Relaxed structures from a DFT study of the hcp Ru(0001) / Ta-terminated CuAl2-type Ta2Si(110) junction

They can include metastable forms and reference structures, such as a clean host or a free molecule. Learned potentials proposed many of the starting structures, and made any amorphous part.

The stack (Ru60Si24Ta40), relaxed in r2SCAN under constraints:
124
Lattice="9.9138 0 0 -4.9695 8.5929 0 0 0 34" pbc="T T F"
Ru 5.719 0.22 6.5
Ru 3.049 0.881 6.5
Ru 0.379 1.542 6.5
Ru 7.623 2.203 6.5
Ru 4.952 2.864 6.5
Ru 2.282 3.525 6.5
Ru -0.388 4.186 6.5
Ru 6.856 4.847 6.5
Ru 4.186 5.508 6.5
Ru 1.516 6.169 6.5
Ru -1.154 6.83 6.5
Ru -3.824 7.491 6.5
Ru 3.419 8.152 6.5
Ru 0 0 8.611
Ru 7.244 0.661 8.611
Ru 4.574 1.322 8.611
Ru 1.904 1.983 8.611
Ru -0.766 2.644 8.611
Ru 6.478 3.305 8.611
Ru 3.807 3.966 8.611
Ru 1.137 4.627 8.611
Ru -1.533 5.288 8.611
Ru 5.711 5.949 8.611
Ru 3.041 6.61 8.611
Ru 0.371 7.271 8.611
Ru -2.299 7.932 8.611
Ru 5.719 0.238 10.726
Ru 3.032 0.898 10.724
Ru 0.38 1.536 10.739
Ru 7.668 2.187 10.697
Ru 4.977 2.859 10.707
Ru 2.266 3.509 10.709
Ru -0.375 4.163 10.709
Ru 6.862 4.857 10.725
Ru 4.195 5.496 10.727
Ru 1.495 6.215 10.687
Ru -1.135 6.853 10.679
Ru -3.872 7.443 10.683
Ru 3.41 8.158 10.659
Ru -1.413 5.366 12.715
Ru 2.939 6.646 12.744
Ru -2.399 7.86 12.695
Ru 7.339 0.712 12.816
Ru 4.499 1.425 12.823
Ru 6.576 3.257 12.752
Ru 3.746 3.896 12.791
Ru 1.183 4.723 12.774
Ru 4.902 8.406 12.797
Ru 1.963 1.983 12.933
Ru 0.348 7.294 12.912
Ru -0.746 2.64 12.952
Ru 5.699 5.87 13.007
Ru 5.749 0.699 14.869
Ru 0.537 0.931 14.901
Ru 0.82 3.643 14.939
Ru 5.458 3.735 14.9
Ru -2.111 4.886 14.929
Ru 3.156 5.204 14.866
Ru 3.262 8.038 14.912
Ru -1.567 8.154 14.919
Ta 8.126 2.221 15.627
Ta 3.136 2.299 15.635
Ta 0.725 6.556 15.639
Ta 5.604 6.574 15.694
Si 1.931 0.131 16.701
Si 5.63 2.246 16.741
Si -0.579 4.414 16.702
Si -1.8 6.55 16.657
Si 6.904 0.102 16.828
Si 0.677 2.271 16.844
Si 4.359 4.431 16.837
Si 3.155 6.574 16.818
Ta 4.399 0.108 17.581
Ta 9.376 0.126 17.586
Ta 1.896 4.42 17.569
Ta 6.864 4.411 17.583
Ta 1.959 1.548 18.937
Ta 6.9 1.576 18.947
Ta -0.603 2.997 18.935
Ta -0.553 5.869 18.881
Ta -3.053 7.261 18.878
Ta 4.374 2.954 18.961
Ta 4.426 5.876 18.972
Ta 1.878 7.256 18.972
Ta 4.409 0.122 20.381
Ta 9.356 0.12 20.384
Ta 1.924 4.421 20.38
Ta 6.863 4.418 20.381
Si 1.923 0.114 21.148
Si 0.68 2.271 21.148
Si -0.562 4.426 21.148
Si -1.805 6.566 21.142
Si 6.88 0.124 21.166
Si 5.639 2.269 21.168
Si 4.394 4.416 21.168
Si 3.152 6.567 21.171
Ta 3.159 2.27 21.943
Ta 8.116 2.27 21.943
Ta 0.674 6.566 21.943
Ta 5.631 6.566 21.943
Ta 0.666 0.828 23.373
Ta 5.623 0.828 23.373
Ta 0.694 3.711 23.373
Ta 5.651 3.711 23.373
Ta -1.819 5.125 23.373
Ta 3.138 5.125 23.373
Ta -1.79 8.008 23.373
Ta 3.167 8.008 23.373
Ta 3.159 2.27 24.802
Ta 8.116 2.27 24.802
Ta 0.674 6.566 24.802
Ta 5.631 6.566 24.802
Si 1.923 0.122 25.579
Si 6.88 0.122 25.579
Si 0.68 2.27 25.579
Si 5.637 2.27 25.579
Si -0.562 4.418 25.579
Si 4.395 4.418 25.579
Si -1.805 6.566 25.579
Si 3.152 6.566 25.579
Ta 4.401 0.122 26.356
Ta 9.358 0.122 26.356
Ta 1.916 4.418 26.356
Ta 6.873 4.418 26.356

The stack (Ru59Si24Ta40), relaxed in r2SCAN under constraints:
123
Lattice="9.9138 0 0 -4.9695 8.5929 0 0 0 34" pbc="T T F"
Ru 5.719 0.22 6.5
Ru 3.049 0.881 6.5
Ru 0.379 1.542 6.5
Ru 7.623 2.203 6.5
Ru 4.952 2.864 6.5
Ru 2.282 3.525 6.5
Ru -0.388 4.186 6.5
Ru 6.856 4.847 6.5
Ru 4.186 5.508 6.5
Ru 1.516 6.169 6.5
Ru -1.154 6.83 6.5
Ru -3.824 7.491 6.5
Ru 3.419 8.152 6.5
Ru 0 0 8.611
Ru 7.244 0.661 8.611
Ru 4.574 1.322 8.611
Ru 1.904 1.983 8.611
Ru -0.766 2.644 8.611
Ru 6.478 3.305 8.611
Ru 3.807 3.966 8.611
Ru 1.137 4.627 8.611
Ru -1.533 5.288 8.611
Ru 5.711 5.949 8.611
Ru 3.041 6.61 8.611
Ru 0.371 7.271 8.611
Ru -2.299 7.932 8.611
Ru 5.702 0.204 10.725
Ru 3.053 0.878 10.683
Ru 0.399 1.563 10.686
Ru 7.583 2.181 10.695
Ru 4.956 2.836 10.688
Ru 2.304 3.528 10.725
Ru -0.356 4.164 10.694
Ru 6.861 4.886 10.691
Ru 4.213 5.537 10.74
Ru 1.532 6.133 10.738
Ru -1.184 6.836 10.686
Ru -3.832 7.516 10.725
Ru 3.385 8.161 10.741
Ru 0.327 7.094 12.75
Ru 9.78 0.145 12.765
Ru 2.021 1.968 12.821
Ru -0.905 2.658 12.768
Ru 6.547 3.424 12.762
Ru 3.977 4.02 12.759
Ru -1.478 5.153 12.762
Ru 3.048 6.608 12.802
Ru -2.342 8.042 12.823
Ru 4.511 1.252 12.852
Ru 1.121 4.572 12.922
Ru 5.731 5.961 12.936
Ru 7.195 0.639 12.967
Ru 0.574 2.394 14.829
Ru -1.784 6.605 14.817
Ru -4.248 7.93 14.847
Ru 5.694 2.317 14.856
Ru 2.902 3.611 14.882
Ru -1.951 3.727 14.946
Ru 0.516 8.179 14.872
Ta 3.09 0.847 15.491
Ta 8.085 0.957 15.514
Ta 5.608 5.173 15.548
Ta 0.583 5.205 15.588
Si 1.95 7.357 16.549
Si 3.134 5.254 16.552
Si 0.637 0.888 16.685
Si 4.34 3.036 16.676
Si 5.598 0.929 16.776
Si -0.599 3.061 16.782
Si -1.841 5.209 16.772
Si -3.05 7.327 16.766
Ta 1.892 3.068 17.51
Ta 6.823 3.053 17.536
Ta 4.366 7.342 17.502
Ta -0.556 7.357 17.481
Ta 4.36 4.502 18.836
Ta 1.862 5.905 18.799
Ta 1.909 0.216 18.892
Ta 6.865 0.174 18.87
Ta -0.626 1.589 18.886
Ta 4.319 1.621 18.885
Ta -0.557 4.513 18.925
Ta -3.118 5.89 18.908
Ta 1.868 3.052 20.312
Ta 6.837 3.05 20.324
Ta -0.613 7.346 20.306
Ta 4.356 7.348 20.308
Si 0.639 0.902 21.101
Si 5.598 0.898 21.088
Si -0.602 3.047 21.103
Si 4.353 3.058 21.089
Si -1.844 5.2 21.107
Si 3.108 5.202 21.076
Si -3.088 7.35 21.101
Si 1.869 7.337 21.08
Ta 3.119 0.902 21.879
Ta 8.076 0.902 21.879
Ta 0.634 5.199 21.879
Ta 5.591 5.199 21.879
Ta 0.654 2.344 23.308
Ta 5.611 2.344 23.308
Ta -1.859 3.757 23.308
Ta 3.098 3.757 23.308
Ta -1.83 6.64 23.308
Ta 3.127 6.64 23.308
Ta -4.344 8.053 23.308
Ta 0.613 8.053 23.308
Ta 3.119 0.902 24.738
Ta 8.076 0.902 24.738
Ta 0.634 5.199 24.738
Ta 5.591 5.199 24.738
Si 0.64 0.902 25.515
Si 5.597 0.902 25.515
Si -0.602 3.05 25.515
Si 4.355 3.05 25.515
Si -1.845 5.199 25.515
Si 3.112 5.199 25.515
Si -3.087 7.347 25.515
Si 1.87 7.347 25.515
Ta 1.876 3.05 26.292
Ta 6.833 3.05 26.292
Ta -0.608 7.347 26.292
Ta 4.348 7.347 26.292

The stack (Ru59Si24Ta40), relaxed in r2SCAN under constraints:
123
Lattice="9.9138 0 0 -4.9695 8.5929 0 0 0 34" pbc="T T F"
Ru 5.719 0.22 6.5
Ru 3.049 0.881 6.5
Ru 0.379 1.542 6.5
Ru 7.623 2.203 6.5
Ru 4.952 2.864 6.5
Ru 2.282 3.525 6.5
Ru -0.388 4.186 6.5
Ru 6.856 4.847 6.5
Ru 4.186 5.508 6.5
Ru 1.516 6.169 6.5
Ru -1.154 6.83 6.5
Ru -3.824 7.491 6.5
Ru 3.419 8.152 6.5
Ru 0 0 8.611
Ru 7.244 0.661 8.611
Ru 4.574 1.322 8.611
Ru 1.904 1.983 8.611
Ru -0.766 2.644 8.611
Ru 6.478 3.305 8.611
Ru 3.807 3.966 8.611
Ru 1.137 4.627 8.611
Ru -1.533 5.288 8.611
Ru 5.711 5.949 8.611
Ru 3.041 6.61 8.611
Ru 0.371 7.271 8.611
Ru -2.299 7.932 8.611
Ru -3.823 7.482 10.649
Ru 5.724 0.205 10.695
Ru 3.052 0.89 10.705
Ru 0.434 1.548 10.706
Ru 7.604 2.196 10.702
Ru 4.937 2.889 10.706
Ru 2.25 3.535 10.74
Ru 6.845 4.835 10.721
Ru 4.179 5.567 10.672
Ru 1.52 6.165 10.744
Ru -1.181 6.781 10.682
Ru 3.423 8.16 10.713
Ru -0.383 4.185 10.777
Ru 3.732 4.146 12.723
Ru -2.28 7.828 12.731
Ru 0.204 0.06 12.767
Ru 4.656 1.282 12.759
Ru -0.78 2.485 12.762
Ru 6.421 3.172 12.817
Ru 5.608 6.041 12.804
Ru 0.266 7.258 12.773
Ru 7.185 0.731 12.866
Ru 1.135 4.633 12.886
Ru -1.552 5.274 12.889
Ru 3.046 6.633 12.894
Ru 2.018 2.002 12.997
Ru 8.764 0.134 14.826
Ru 3.716 0.258 14.845
Ru 4.019 3.042 14.831
Ru 6.414 4.643 14.796
Ru -3.57 7.492 14.904
Ru 1.48 7.538 14.88
Ru -0.685 3.554 14.956
Ta 6.348 1.72 15.475
Ta 3.94 5.991 15.49
Ta 1.397 1.657 15.568
Ta -1.119 6.109 15.567
Si 2.596 3.862 16.54
Si 8.83 1.739 16.594
Si 1.377 5.948 16.569
Si 3.879 1.702 16.746
Si 7.605 3.872 16.684
Si 0.14 8.19 16.698
Si 6.347 6.017 16.75
Si 5.066 8.149 16.759
Ta 5.104 3.861 17.447
Ta 0.142 3.862 17.53
Ta 2.6 8.143 17.498
Ta -2.344 8.176 17.523
Ta 0.176 1.04 18.846
Ta 2.61 2.446 18.842
Ta 7.574 2.399 18.826
Ta 2.66 5.308 18.804
Ta 0.145 6.71 18.83
Ta 5.154 1.021 18.876
Ta -2.282 5.304 18.87
Ta 5.071 6.704 18.899
Ta 0.166 3.865 20.298
Ta 5.118 3.864 20.282
Ta -2.329 8.161 20.302
Ta 2.633 8.161 20.296
Si 3.877 1.721 21.071
Si 8.836 1.718 21.072
Si 2.645 3.873 21.065
Si 7.596 3.858 21.069
Si 1.401 6.013 21.061
Si 6.356 6.009 21.078
Si 0.154 8.157 21.07
Si 5.111 8.168 21.074
Ta 1.404 1.718 21.856
Ta 6.361 1.718 21.856
Ta -1.081 6.014 21.856
Ta 3.876 6.014 21.856
Ta 3.868 0.276 23.285
Ta 8.825 0.276 23.285
Ta -1.06 3.159 23.285
Ta 3.897 3.159 23.285
Ta 1.383 4.572 23.285
Ta 6.34 4.572 23.285
Ta -3.545 7.456 23.285
Ta 1.412 7.456 23.285
Ta 1.404 1.718 24.715
Ta 6.361 1.718 24.715
Ta -1.081 6.014 24.715
Ta 3.876 6.014 24.715
Si 3.882 1.718 25.492
Si 8.839 1.718 25.492
Si 2.64 3.866 25.492
Si 7.597 3.866 25.492
Si 1.398 6.014 25.492
Si 6.354 6.014 25.492
Si 0.155 8.162 25.492
Si 5.112 8.162 25.492
Ta 0.161 3.866 26.269
Ta 5.118 3.866 26.269
Ta -2.323 8.162 26.269
Ta 2.634 8.162 26.269

One of the parted halves (Ru65), relaxed in r2SCAN with the first 26 atoms held:
65
Lattice="9.9138 0 0 -4.9695 8.5929 0 0 0 34" pbc="T T F"
Ru 5.719 0.22 6.5
Ru 3.049 0.881 6.5
Ru 0.379 1.542 6.5
Ru 7.623 2.203 6.5
Ru 4.952 2.864 6.5
Ru 2.282 3.525 6.5
Ru -0.388 4.186 6.5
Ru 6.856 4.847 6.5
Ru 4.186 5.508 6.5
Ru 1.516 6.169 6.5
Ru -1.154 6.83 6.5
Ru -3.824 7.491 6.5
Ru 3.419 8.152 6.5
Ru 0 0 8.611
Ru 7.244 0.661 8.611
Ru 4.574 1.322 8.611
Ru 1.904 1.983 8.611
Ru -0.766 2.644 8.611
Ru 6.478 3.305 8.611
Ru 3.807 3.966 8.611
Ru 1.137 4.627 8.611
Ru -1.533 5.288 8.611
Ru 5.711 5.949 8.611
Ru 3.041 6.61 8.611
Ru 0.371 7.271 8.611
Ru -2.299 7.932 8.611
Ru 5.721 0.218 10.723
Ru 3.05 0.879 10.723
Ru 0.38 1.54 10.724
Ru 7.624 2.201 10.723
Ru 4.954 2.862 10.723
Ru 2.284 3.523 10.724
Ru -0.386 4.184 10.723
Ru 6.857 4.845 10.723
Ru 4.187 5.506 10.723
Ru 1.517 6.167 10.724
Ru -1.153 6.828 10.723
Ru -3.823 7.489 10.724
Ru 3.421 8.15 10.723
Ru 7.244 0.66 12.854
Ru 4.574 1.321 12.853
Ru 1.904 1.982 12.854
Ru -0.767 2.643 12.852
Ru 6.477 3.304 12.853
Ru 3.808 3.965 12.853
Ru 1.137 4.626 12.853
Ru -1.532 5.287 12.854
Ru 5.71 5.948 12.853
Ru 3.041 6.609 12.853
Ru 0.37 7.27 12.853
Ru -2.299 7.931 12.853
Ru -4.97 8.592 12.853
Ru 5.721 0.219 14.876
Ru 3.045 0.88 14.876
Ru 0.378 1.539 14.876
Ru 7.62 2.203 14.876
Ru 4.953 2.86 14.877
Ru 2.283 3.525 14.876
Ru -0.387 4.183 14.876
Ru 6.854 4.848 14.876
Ru 4.184 5.505 14.876
Ru 1.514 6.169 14.877
Ru -1.156 6.826 14.876
Ru -3.823 7.491 14.877
Ru 3.418 8.15 14.876

One of the parted halves (Si24Ta40), relaxed in r2SCAN with the first 28 atoms held:
64
Lattice="9.9138 0 0 -4.9695 8.5929 0 0 0 34" pbc="T T F"
Ta 3.159 2.27 21.943
Ta 8.116 2.27 21.943
Ta 0.674 6.566 21.943
Ta 5.631 6.566 21.943
Ta 0.666 0.828 23.373
Ta 5.623 0.828 23.373
Ta 0.694 3.711 23.373
Ta 5.651 3.711 23.373
Ta -1.819 5.125 23.373
Ta 3.138 5.125 23.373
Ta -1.79 8.008 23.373
Ta 3.167 8.008 23.373
Ta 3.159 2.27 24.802
Ta 8.116 2.27 24.802
Ta 0.674 6.566 24.802
Ta 5.631 6.566 24.802
Si 1.923 0.122 25.579
Si 6.88 0.122 25.579
Si 0.68 2.27 25.579
Si 5.637 2.27 25.579
Si -0.562 4.418 25.579
Si 4.395 4.418 25.579
Si -1.805 6.566 25.579
Si 3.152 6.566 25.579
Ta 4.401 0.122 26.356
Ta 9.358 0.122 26.356
Ta 1.916 4.418 26.356
Ta 6.873 4.418 26.356
Ta 3.158 2.269 16.3
Ta 8.117 2.269 16.298
Ta 0.673 6.567 16.3
Ta 5.631 6.566 16.299
Si 1.922 0.121 16.584
Si 6.88 0.121 16.581
Si 0.68 2.27 16.584
Si 5.637 2.27 16.581
Si -0.562 4.418 16.583
Si 4.395 4.418 16.581
Si -1.805 6.566 16.583
Si 3.152 6.566 16.581
Ta 4.401 0.121 17.611
Ta 9.358 0.121 17.61
Ta 1.916 4.418 17.611
Ta 6.874 4.418 17.61
Ta 1.935 1.562 18.903
Ta 6.892 1.562 18.902
Ta -0.575 2.977 18.903
Ta 4.382 2.977 18.903
Ta -0.55 5.859 18.903
Ta 4.407 5.858 18.902
Ta -3.06 7.274 18.902
Ta 1.898 7.274 18.902
Ta 4.401 0.122 20.37
Ta 9.358 0.122 20.369
Ta 1.916 4.418 20.37
Ta 6.873 4.418 20.369
Si 1.923 0.122 21.143
Si 6.879 0.122 21.143
Si 0.68 2.27 21.144
Si 5.637 2.27 21.143
Si -0.562 4.418 21.144
Si 4.395 4.418 21.143
Si -1.805 6.566 21.144
Si 3.152 6.566 21.143
